Relaxed crystal structures

Co2NbAl (Fm-3m), relaxed in LDA:
{"group": "Fm-3m", "cell": {"a": 5.837}, "sites": [["Nb", "4a", 0, 0, 0], ["Al", "4b", 0.5, 0.5, 0.5], ["Co", "8c", 0.25, 0.25, 0.25]]}

MgNbCo2 (Fm-3m), relaxed in r2SCAN:
{"group": "Fm-3m", "cell": {"a": 6.064}, "sites": [["Nb", "4a", 0, 0, 0], ["Mg", "4b", 0.5, 0.5, 0.5], ["Co", "8c", 0.25, 0.25, 0.25]]}
